Relaxed crystal structures

Ta2AsO6F (Imma), relaxed in r2SCAN:
{"group": "Imma", "cell": {"a": 7.083, "b": 7.431, "c": 10.514}, "sites": [["As", "4a", 0, 0, 0], ["Ta", "4b", 0, 0, 0.5], ["Ta", "4c", 0.25, 0.25, 0.25], ["O", "4e", 0, 0.25, 0.1906], ["O", "4e", 0, 0.25, 0.5523], ["O", "16j", 0.2171, 0.0597, 0.3833], ["F", "4e", 0, 0.25, 0.9245]]}

Nb2AsO6F (Imma), relaxed in r2SCAN:
{"group": "Imma", "cell": {"a": 7.052, "b": 7.445, "c": 10.547}, "sites": [["As", "4a", 0, 0, 0], ["Nb", "4b", 0, 0, 0.5], ["Nb", "4c", 0.25, 0.25, 0.25], ["O", "4e", 0, 0.25, 0.1927], ["O", "4e", 0, 0.25, 0.5508], ["O", "16j", 0.22, 0.0598, 0.3841], ["F", "4e", 0, 0.25, 0.9256]]}
